Relaxed structures from a DFT study of O3 adsorbed on Rh(111) precovered with 9.9 O per nm²

They can include metastable forms and reference structures, such as a clean host or a free molecule. Learned potentials proposed many of the starting structures, and made any amorphous part.

A slab (O13Rh64), relaxed in rev-vdW-DF2 with the first 32 atoms held:
77
Lattice="10.7803 0 0 -5.3901 9.336 0 0 0 25" pbc="T T F"
Rh 0 1.556 6
Rh 2.695 1.556 6
Rh 5.39 1.556 6
Rh 8.085 1.556 6
Rh -1.347 3.89 6
Rh 1.347 3.89 6
Rh 4.043 3.89 6
Rh 6.738 3.89 6
Rh -2.695 6.224 6
Rh 0 6.224 6
Rh 2.695 6.224 6
Rh 5.39 6.224 6
Rh -4.043 8.558 6
Rh -1.348 8.558 6
Rh 1.348 8.558 6
Rh 4.043 8.558 6
Rh 1.347 0.778 8.2
Rh 4.043 0.778 8.2
Rh 6.738 0.778 8.2
Rh 9.433 0.778 8.2
Rh 0 3.112 8.2
Rh 2.695 3.112 8.2
Rh 5.39 3.112 8.2
Rh 8.085 3.112 8.2
Rh -1.347 5.446 8.2
Rh 1.347 5.446 8.2
Rh 4.043 5.446 8.2
Rh 6.738 5.446 8.2
Rh -2.695 7.78 8.2
Rh 0 7.78 8.2
Rh 2.695 7.78 8.2
Rh 5.39 7.78 8.2
Rh 2.689 0.007 10.342
Rh 5.384 -0.001 10.339
Rh 0.016 0 10.399
Rh 8.082 0.003 10.377
Rh -1.349 2.341 10.359
Rh 1.339 2.337 10.396
Rh 4.047 2.332 10.367
Rh 6.741 2.326 10.372
Rh -2.692 4.666 10.381
Rh 0.001 4.655 10.397
Rh 2.69 4.668 10.377
Rh 5.391 4.675 10.38
Rh -1.339 6.998 10.373
Rh 1.339 7.007 10.387
Rh 4.045 6.998 10.372
Rh 6.735 6.994 10.379
Rh -1.324 8.584 12.529
Rh 5.403 1.523 12.56
Rh 8.055 1.537 12.638
Rh 2.691 1.552 12.596
Rh 4.066 3.858 12.611
Rh 6.691 3.873 12.579
Rh -2.709 6.257 12.586
Rh -0.023 6.277 12.642
Rh 2.685 6.283 12.592
Rh 1.294 8.569 12.582
Rh 4.029 8.559 12.575
Rh -0.032 1.529 12.666
Rh -4.018 8.596 12.668
Rh 1.389 3.914 12.819
Rh 5.355 6.216 12.802
Rh -1.387 3.922 12.905
O 2.807 0.019 13.844
O 9.393 0.701 13.867
O 0.037 3.026 13.942
O 2.82 3.039 13.901
O 7.908 3.062 13.897
O 5.383 4.548 13.904
O -1.394 5.638 13.917
O 1.367 5.603 13.887
O -3.992 7.044 13.884
O 3.92 7.092 13.904
O 5.447 1.4 14.532
O 1.256 8.746 14.547
O 5.526 0.096 15.039

A slab (O13Rh64), relaxed in rev-vdW-DF2 with the first 32 atoms held:
77
Lattice="10.7803 0 0 -5.3901 9.336 0 0 0 25" pbc="T T F"
Rh 0 1.556 6
Rh 2.695 1.556 6
Rh 5.39 1.556 6
Rh 8.085 1.556 6
Rh -1.347 3.89 6
Rh 1.347 3.89 6
Rh 4.043 3.89 6
Rh 6.738 3.89 6
Rh -2.695 6.224 6
Rh 0 6.224 6
Rh 2.695 6.224 6
Rh 5.39 6.224 6
Rh -4.043 8.558 6
Rh -1.348 8.558 6
Rh 1.348 8.558 6
Rh 4.043 8.558 6
Rh 1.347 0.778 8.2
Rh 4.043 0.778 8.2
Rh 6.738 0.778 8.2
Rh 9.433 0.778 8.2
Rh 0 3.112 8.2
Rh 2.695 3.112 8.2
Rh 5.39 3.112 8.2
Rh 8.085 3.112 8.2
Rh -1.347 5.446 8.2
Rh 1.347 5.446 8.2
Rh 4.043 5.446 8.2
Rh 6.738 5.446 8.2
Rh -2.695 7.78 8.2
Rh 0 7.78 8.2
Rh 2.695 7.78 8.2
Rh 5.39 7.78 8.2
Rh 0.007 0.001 10.389
Rh 2.698 0.014 10.35
Rh 8.083 0.003 10.376
Rh -1.345 2.336 10.379
Rh 1.338 2.34 10.385
Rh 4.044 2.327 10.383
Rh 6.739 2.325 10.373
Rh -2.693 4.673 10.394
Rh -0.002 4.652 10.389
Rh 2.688 4.663 10.382
Rh 5.389 4.662 10.353
Rh -1.334 6.997 10.355
Rh 1.345 7.003 10.38
Rh 4.039 7 10.357
Rh 6.724 6.991 10.41
Rh -0.01 9.331 10.353
Rh 5.378 1.512 12.567
Rh 8.036 1.537 12.605
Rh 2.728 1.574 12.625
Rh 4.117 3.869 12.614
Rh 6.701 3.909 12.577
Rh -2.694 6.277 12.615
Rh 0.035 6.253 12.627
Rh 2.712 6.306 12.615
Rh -4.006 8.54 12.617
Rh 4.042 8.531 12.583
Rh -1.301 8.587 12.58
Rh 1.303 8.577 12.571
Rh 5.381 6.227 12.655
Rh -0.025 1.534 12.788
Rh -1.39 3.896 12.8
Rh 1.429 3.943 12.858
O -2.627 7.828 13.843
O 1.422 0.718 13.857
O 9.301 0.672 13.867
O 0.004 3.12 13.938
O 2.879 3.071 13.906
O 7.916 3.066 13.866
O 5.432 4.668 13.894
O -1.366 5.555 13.861
O 1.404 5.631 13.912
O 4.059 7.057 13.899
O 5.438 1.372 14.539
O 1.201 8.701 14.543
O 5.423 0.028 14.961

A slab (O13Rh64), relaxed in rev-vdW-DF2 with the first 32 atoms held:
77
Lattice="10.7803 0 0 -5.3901 9.336 0 0 0 25" pbc="T T F"
Rh 0 1.556 6
Rh 2.695 1.556 6
Rh 5.39 1.556 6
Rh 8.085 1.556 6
Rh -1.347 3.89 6
Rh 1.347 3.89 6
Rh 4.043 3.89 6
Rh 6.738 3.89 6
Rh -2.695 6.224 6
Rh 0 6.224 6
Rh 2.695 6.224 6
Rh 5.39 6.224 6
Rh -4.043 8.558 6
Rh -1.348 8.558 6
Rh 1.348 8.558 6
Rh 4.043 8.558 6
Rh 1.347 0.778 8.2
Rh 4.043 0.778 8.2
Rh 6.738 0.778 8.2
Rh 9.433 0.778 8.2
Rh 0 3.112 8.2
Rh 2.695 3.112 8.2
Rh 5.39 3.112 8.2
Rh 8.085 3.112 8.2
Rh -1.347 5.446 8.2
Rh 1.347 5.446 8.2
Rh 4.043 5.446 8.2
Rh 6.738 5.446 8.2
Rh -2.695 7.78 8.2
Rh 0 7.78 8.2
Rh 2.695 7.78 8.2
Rh 5.39 7.78 8.2
Rh 5.394 0.002 10.307
Rh 2.702 0.005 10.375
Rh 8.08 0.001 10.379
Rh 10.776 0.005 10.384
Rh -1.345 2.337 10.394
Rh 1.335 2.339 10.382
Rh 4.04 2.328 10.376
Rh 6.736 2.323 10.382
Rh -0.003 4.653 10.386
Rh 2.689 4.665 10.378
Rh 5.392 4.672 10.374
Rh 8.086 4.664 10.386
Rh -1.337 7.005 10.379
Rh 1.343 7 10.376
Rh 4.05 6.997 10.375
Rh 6.735 6.998 10.377
Rh 5.358 1.526 12.547
Rh -1.275 8.603 12.541
Rh 1.307 8.551 12.55
Rh 2.696 1.537 12.601
Rh 8.031 1.53 12.631
Rh 4.076 3.873 12.596
Rh 6.681 3.874 12.585
Rh -0.022 6.245 12.606
Rh -2.701 6.29 12.589
Rh 2.697 6.267 12.595
Rh -3.995 8.533 12.595
Rh 4.002 8.528 12.59
Rh 1.374 3.913 12.837
Rh 5.385 6.229 12.829
Rh -0.02 1.5 12.854
Rh -1.415 3.913 12.867
O 1.474 0.664 13.895
O 9.28 0.656 13.896
O 7.894 3.049 13.895
O 2.84 3.054 13.878
O 5.379 4.548 13.918
O -1.394 5.625 13.897
O 1.366 5.611 13.878
O -3.94 7.069 13.921
O 3.928 7.063 13.922
O -0.012 3.11 13.983
O 5.154 1.204 14.481
O 0.915 8.533 14.483
O -0.397 9.113 14.63

A slab (O13Rh64), relaxed in rev-vdW-DF2 with the first 32 atoms held:
77
Lattice="10.7803 0 0 -5.3901 9.336 0 0 0 25" pbc="T T F"
Rh 0 1.556 6
Rh 2.695 1.556 6
Rh 5.39 1.556 6
Rh 8.085 1.556 6
Rh -1.347 3.89 6
Rh 1.347 3.89 6
Rh 4.043 3.89 6
Rh 6.738 3.89 6
Rh -2.695 6.224 6
Rh 0 6.224 6
Rh 2.695 6.224 6
Rh 5.39 6.224 6
Rh -4.043 8.558 6
Rh -1.348 8.558 6
Rh 1.348 8.558 6
Rh 4.043 8.558 6
Rh 1.347 0.778 8.2
Rh 4.043 0.778 8.2
Rh 6.738 0.778 8.2
Rh 9.433 0.778 8.2
Rh 0 3.112 8.2
Rh 2.695 3.112 8.2
Rh 5.39 3.112 8.2
Rh 8.085 3.112 8.2
Rh -1.347 5.446 8.2
Rh 1.347 5.446 8.2
Rh 4.043 5.446 8.2
Rh 6.738 5.446 8.2
Rh -2.695 7.78 8.2
Rh 0 7.78 8.2
Rh 2.695 7.78 8.2
Rh 5.39 7.78 8.2
Rh 9.429 2.334 10.331
Rh 2.691 0 10.357
Rh 8.08 0.005 10.377
Rh 1.342 2.337 10.393
Rh 4.05 2.327 10.368
Rh 6.736 2.328 10.373
Rh -2.689 4.684 10.399
Rh 0 4.658 10.401
Rh 2.695 4.666 10.374
Rh 5.393 4.673 10.38
Rh -1.349 6.999 10.359
Rh 1.349 7.011 10.364
Rh 4.051 6.997 10.383
Rh 6.735 7 10.365
Rh -5.373 9.332 10.398
Rh -0.017 9.325 10.36
Rh 5.4 1.521 12.576
Rh 2.693 1.563 12.582
Rh 4.071 3.848 12.609
Rh 6.722 3.886 12.568
Rh 0.008 6.228 12.575
Rh 2.669 6.275 12.611
Rh -1.325 8.576 12.616
Rh 1.321 8.592 12.581
Rh 4.033 8.559 12.578
Rh -0.03 1.541 12.677
Rh 8.048 1.539 12.654
Rh -1.388 3.883 12.673
Rh -2.674 6.209 12.676
Rh -4.047 8.582 12.678
Rh 1.393 3.921 12.804
Rh 5.336 6.204 12.799
O 2.729 0.075 13.849
O -1.266 6.998 13.842
O 9.396 0.702 13.871
O 2.802 3.041 13.901
O -0.033 3.107 13.888
O 7.99 3.129 13.867
O 5.397 4.525 13.897
O 1.336 5.583 13.9
O -4.022 7.01 13.887
O 3.914 7.09 13.9
O 5.498 1.412 14.546
O 1.262 8.718 14.548
O 5.584 0.121 15.077

A slab (O13Rh64), relaxed in rev-vdW-DF2 with the first 32 atoms held:
77
Lattice="10.7803 0 0 -5.3901 9.336 0 0 0 25" pbc="T T F"
Rh 0 1.556 6
Rh 2.695 1.556 6
Rh 5.39 1.556 6
Rh 8.085 1.556 6
Rh -1.347 3.89 6
Rh 1.347 3.89 6
Rh 4.043 3.89 6
Rh 6.738 3.89 6
Rh -2.695 6.224 6
Rh 0 6.224 6
Rh 2.695 6.224 6
Rh 5.39 6.224 6
Rh -4.043 8.558 6
Rh -1.348 8.558 6
Rh 1.348 8.558 6
Rh 4.043 8.558 6
Rh 1.347 0.778 8.2
Rh 4.043 0.778 8.2
Rh 6.738 0.778 8.2
Rh 9.433 0.778 8.2
Rh 0 3.112 8.2
Rh 2.695 3.112 8.2
Rh 5.39 3.112 8.2
Rh 8.085 3.112 8.2
Rh -1.347 5.446 8.2
Rh 1.347 5.446 8.2
Rh 4.043 5.446 8.2
Rh 6.738 5.446 8.2
Rh -2.695 7.78 8.2
Rh 0 7.78 8.2
Rh 2.695 7.78 8.2
Rh 5.39 7.78 8.2
Rh 2.71 0.009 10.372
Rh 5.389 0.001 10.369
Rh 1.34 2.332 10.354
Rh 4.045 2.325 10.368
Rh 6.753 2.342 10.369
Rh 9.429 2.331 10.389
Rh 0.01 4.67 10.371
Rh 2.695 4.67 10.395
Rh 5.381 4.685 10.377
Rh 8.083 4.66 10.387
Rh -4.04 7.004 10.387
Rh -1.351 6.995 10.352
Rh 1.355 6.994 10.395
Rh 4.051 7.007 10.383
Rh -5.385 9.334 10.389
Rh 2.707 9.317 10.373
Rh 5.343 1.536 12.632
Rh 8.052 1.581 12.62
Rh -1.405 3.865 12.607
Rh 1.34 3.932 12.638
Rh 4.031 3.916 12.589
Rh 6.736 3.864 12.626
Rh 0.02 6.212 12.636
Rh 2.659 6.213 12.585
Rh 5.299 6.26 12.64
Rh 1.358 8.549 12.593
Rh 4.024 8.472 12.645
Rh -4.041 8.566 12.574
Rh 0.007 1.553 12.746
Rh 2.734 1.573 12.683
Rh -2.707 6.246 12.745
Rh -1.326 8.598 12.678
O 9.359 0.713 13.824
O 6.72 0.769 13.839
O 5.367 3.112 13.838
O 6.636 5.428 13.828
O 1.385 0.728 13.86
O -0.038 3.178 13.852
O 2.715 3.197 13.858
O -1.319 5.393 13.851
O -2.725 7.848 13.862
O 0.076 7.765 13.855
O 4.647 7.36 14.379
O 2.66 6.191 14.564
O 3.714 6.82 15.238

A slab (O13Rh64), relaxed in rev-vdW-DF2 with the first 32 atoms held:
77
Lattice="10.7803 0 0 -5.3901 9.336 0 0 0 25" pbc="T T F"
Rh 0 1.556 6
Rh 2.695 1.556 6
Rh 5.39 1.556 6
Rh 8.085 1.556 6
Rh -1.348 3.89 6
Rh 1.348 3.89 6
Rh 4.043 3.89 6
Rh 6.738 3.89 6
Rh -2.695 6.224 6
Rh 0 6.224 6
Rh 2.695 6.224 6
Rh 5.39 6.224 6
Rh -4.043 8.558 6
Rh -1.348 8.558 6
Rh 1.348 8.558 6
Rh 4.043 8.558 6
Rh 1.348 0.778 8.2
Rh 4.043 0.778 8.2
Rh 6.738 0.778 8.2
Rh 9.433 0.778 8.2
Rh 0 3.112 8.2
Rh 2.695 3.112 8.2
Rh 5.39 3.112 8.2
Rh 8.085 3.112 8.2
Rh -1.348 5.446 8.2
Rh 1.348 5.446 8.2
Rh 4.043 5.446 8.2
Rh 6.738 5.446 8.2
Rh -2.695 7.78 8.2
Rh 0 7.78 8.2
Rh 2.695 7.78 8.2
Rh 5.39 7.78 8.2
Rh -1.348 2.336 10.325
Rh 4.044 2.339 10.341
Rh 8.079 4.665 10.35
Rh 1.35 7.004 10.338
Rh 6.735 7.003 10.329
Rh 5.402 0.007 10.382
Rh 8.08 0 10.413
Rh 1.349 2.328 10.376
Rh 6.736 2.328 10.409
Rh 0 4.664 10.376
Rh 2.708 4.674 10.384
Rh 5.385 4.668 10.417
Rh -1.348 6.997 10.374
Rh 4.042 6.996 10.413
Rh -2.693 9.332 10.375
Rh 5.385 9.332 10.35
Rh 2.606 1.507 12.627
Rh 0.002 1.572 12.559
Rh 1.254 3.842 12.604
Rh -1.337 3.896 12.557
Rh -2.691 6.24 12.557
Rh -0.093 6.177 12.627
Rh -1.44 8.509 12.601
Rh -4.031 8.567 12.554
Rh 5.373 1.519 12.686
Rh 8.073 1.556 12.666
Rh 4.002 3.904 12.705
Rh 6.743 3.903 12.737
Rh 2.666 6.195 12.686
Rh 5.375 6.223 12.688
Rh 1.31 8.575 12.686
Rh 4.045 8.567 12.746
O 3.946 0.702 13.844
O 2.575 3.061 13.839
O 1.24 5.373 13.842
O -0.111 7.74 13.838
O 9.515 0.872 13.863
O 5.359 3.078 13.888
O 8.203 3.149 13.858
O 6.835 5.537 13.867
O 2.646 7.764 13.891
O 5.518 7.831 13.86
O 4.113 5.554 15.329
O 4.744 4.862 16.229
O 4.288 3.708 16.503

A slab (O13Rh64), relaxed in rev-vdW-DF2 with the first 32 atoms held:
77
Lattice="10.7803 0 0 -5.3901 9.336 0 0 0 25" pbc="T T F"
Rh 0 1.556 6
Rh 2.695 1.556 6
Rh 5.39 1.556 6
Rh 8.085 1.556 6
Rh -1.347 3.89 6
Rh 1.347 3.89 6
Rh 4.043 3.89 6
Rh 6.738 3.89 6
Rh -2.695 6.224 6
Rh 0 6.224 6
Rh 2.695 6.224 6
Rh 5.39 6.224 6
Rh -4.043 8.558 6
Rh -1.348 8.558 6
Rh 1.348 8.558 6
Rh 4.043 8.558 6
Rh 1.347 0.778 8.2
Rh 4.043 0.778 8.2
Rh 6.738 0.778 8.2
Rh 9.433 0.778 8.2
Rh 0 3.112 8.2
Rh 2.695 3.112 8.2
Rh 5.39 3.112 8.2
Rh 8.085 3.112 8.2
Rh -1.347 5.446 8.2
Rh 1.347 5.446 8.2
Rh 4.043 5.446 8.2
Rh 6.738 5.446 8.2
Rh -2.695 7.78 8.2
Rh 0 7.78 8.2
Rh 2.695 7.78 8.2
Rh 5.39 7.78 8.2
Rh -1.347 2.336 10.329
Rh 4.044 2.337 10.339
Rh -4.043 7.005 10.327
Rh 1.349 7.005 10.339
Rh 5.403 0.007 10.384
Rh 8.08 0 10.414
Rh 1.348 2.328 10.379
Rh 6.737 2.328 10.411
Rh 0.001 4.664 10.379
Rh 2.708 4.675 10.385
Rh 5.385 4.668 10.414
Rh 8.081 4.665 10.352
Rh -1.346 6.997 10.378
Rh 4.041 6.996 10.411
Rh -2.694 9.333 10.379
Rh 5.385 9.333 10.354
Rh 2.609 1.51 12.631
Rh 0.006 1.573 12.575
Rh 1.257 3.842 12.606
Rh -1.336 3.896 12.562
Rh -2.692 6.241 12.562
Rh -0.088 6.176 12.63
Rh -1.439 8.51 12.604
Rh -4.032 8.567 12.562
Rh 5.373 1.525 12.693
Rh 8.072 1.556 12.667
Rh 4.009 3.906 12.688
Rh 6.742 3.902 12.743
Rh 2.677 6.192 12.692
Rh 5.379 6.225 12.668
Rh 1.312 8.573 12.689
Rh 4.045 8.567 12.741
O 3.947 0.704 13.846
O 2.591 3.075 13.837
O 1.251 5.373 13.846
O -0.109 7.74 13.839
O 9.506 0.865 13.866
O 5.35 3.093 13.894
O 8.202 3.148 13.861
O 6.821 5.539 13.865
O 2.653 7.76 13.895
O 5.507 7.818 13.862
O 0.861 1.627 15.884
O 0.281 1.001 16.842
O -0.612 1.619 17.503

A slab (O13Rh64), relaxed in rev-vdW-DF2 with the first 32 atoms held:
77
Lattice="10.7803 0 0 -5.3901 9.336 0 0 0 25" pbc="T T F"
Rh 0 1.556 6
Rh 2.695 1.556 6
Rh 5.39 1.556 6
Rh 8.085 1.556 6
Rh -1.347 3.89 6
Rh 1.347 3.89 6
Rh 4.043 3.89 6
Rh 6.738 3.89 6
Rh -2.695 6.224 6
Rh 0 6.224 6
Rh 2.695 6.224 6
Rh 5.39 6.224 6
Rh -4.043 8.558 6
Rh -1.348 8.558 6
Rh 1.348 8.558 6
Rh 4.043 8.558 6
Rh 1.347 0.778 8.2
Rh 4.043 0.778 8.2
Rh 6.738 0.778 8.2
Rh 9.433 0.778 8.2
Rh 0 3.112 8.2
Rh 2.695 3.112 8.2
Rh 5.39 3.112 8.2
Rh 8.085 3.112 8.2
Rh -1.347 5.446 8.2
Rh 1.347 5.446 8.2
Rh 4.043 5.446 8.2
Rh 6.738 5.446 8.2
Rh -2.695 7.78 8.2
Rh 0 7.78 8.2
Rh 2.695 7.78 8.2
Rh 5.39 7.78 8.2
Rh -1.349 2.336 10.327
Rh 4.044 2.337 10.34
Rh -4.044 7.004 10.326
Rh 1.349 7.005 10.34
Rh 5.403 0.006 10.384
Rh 8.08 -0.001 10.414
Rh 1.348 2.328 10.378
Rh 6.736 2.328 10.411
Rh 0.001 4.664 10.379
Rh 2.707 4.674 10.384
Rh 5.385 4.667 10.413
Rh 8.08 4.664 10.351
Rh -1.347 6.997 10.377
Rh 4.041 6.996 10.41
Rh -2.694 9.332 10.379
Rh 5.384 9.333 10.352
Rh 2.606 1.508 12.63
Rh 0.002 1.572 12.563
Rh 1.255 3.841 12.605
Rh -1.338 3.897 12.56
Rh -2.693 6.24 12.56
Rh -0.089 6.176 12.63
Rh -1.44 8.509 12.604
Rh -4.033 8.565 12.558
Rh 5.372 1.525 12.692
Rh 8.074 1.555 12.67
Rh 4.006 3.905 12.688
Rh 6.739 3.901 12.744
Rh 2.677 6.192 12.691
Rh 5.379 6.224 12.668
Rh 1.311 8.572 12.689
Rh 4.045 8.569 12.744
O 3.945 0.704 13.845
O 2.586 3.072 13.839
O 1.251 5.372 13.845
O -0.11 7.739 13.84
O 9.516 0.868 13.867
O 5.347 3.093 13.894
O 8.201 3.15 13.858
O 6.821 5.538 13.865
O 2.653 7.76 13.894
O 5.507 7.816 13.86
O 9.18 2.476 16.664
O -1.136 2.07 17.781
O 0.13 2.005 17.915

A slab (O10Rh64), relaxed in rev-vdW-DF2 with the first 32 atoms held:
74
Lattice="10.7803 0 0 -5.3901 9.336 0 0 0 25" pbc="T T F"
Rh 0 1.556 6
Rh 2.695 1.556 6
Rh 5.39 1.556 6
Rh 8.085 1.556 6
Rh -1.347 3.89 6
Rh 1.347 3.89 6
Rh 4.043 3.89 6
Rh 6.738 3.89 6
Rh -2.695 6.224 6
Rh 0 6.224 6
Rh 2.695 6.224 6
Rh 5.39 6.224 6
Rh -4.043 8.558 6
Rh -1.348 8.558 6
Rh 1.348 8.558 6
Rh 4.043 8.558 6
Rh 1.347 0.778 8.2
Rh 4.043 0.778 8.2
Rh 6.738 0.778 8.2
Rh 9.433 0.778 8.2
Rh 0 3.112 8.2
Rh 2.695 3.112 8.2
Rh 5.39 3.112 8.2
Rh 8.085 3.112 8.2
Rh -1.347 5.446 8.2
Rh 1.347 5.446 8.2
Rh 4.043 5.446 8.2
Rh 6.738 5.446 8.2
Rh -2.695 7.78 8.2
Rh 0 7.78 8.2
Rh 2.695 7.78 8.2
Rh 5.39 7.78 8.2
Rh -0.01 9.331 10.336
Rh 0.008 0.002 10.389
Rh 2.69 0.015 10.351
Rh 8.097 0.009 10.366
Rh -1.338 2.339 10.384
Rh 1.333 2.341 10.394
Rh 4.028 2.34 10.366
Rh 6.752 2.335 10.363
Rh -2.692 4.673 10.395
Rh -0.003 4.652 10.399
Rh 2.686 4.663 10.381
Rh 5.39 4.662 10.354
Rh -1.337 6.992 10.353
Rh 1.347 6.986 10.362
Rh 4.039 7.001 10.357
Rh 6.726 6.993 10.411
Rh 5.384 1.48 12.498
Rh 1.28 8.6 12.502
Rh 8.009 1.527 12.631
Rh 2.743 1.575 12.64
Rh 4.125 3.855 12.612
Rh 6.692 3.896 12.58
Rh -2.691 6.282 12.618
Rh 0.04 6.27 12.645
Rh 2.704 6.322 12.613
Rh -4.003 8.542 12.622
Rh 4.026 8.532 12.584
Rh -1.288 8.598 12.592
Rh 5.381 6.229 12.65
Rh -0.031 1.537 12.783
Rh -1.392 3.893 12.798
Rh 1.433 3.947 12.86
O -2.596 7.847 13.846
O 1.417 0.72 13.857
O 9.292 0.67 13.875
O 0.004 3.121 13.936
O 2.889 3.074 13.919
O 7.908 3.063 13.88
O 5.436 4.677 13.892
O -1.368 5.554 13.863
O 1.41 5.642 13.924
O 4.068 7.058 13.898
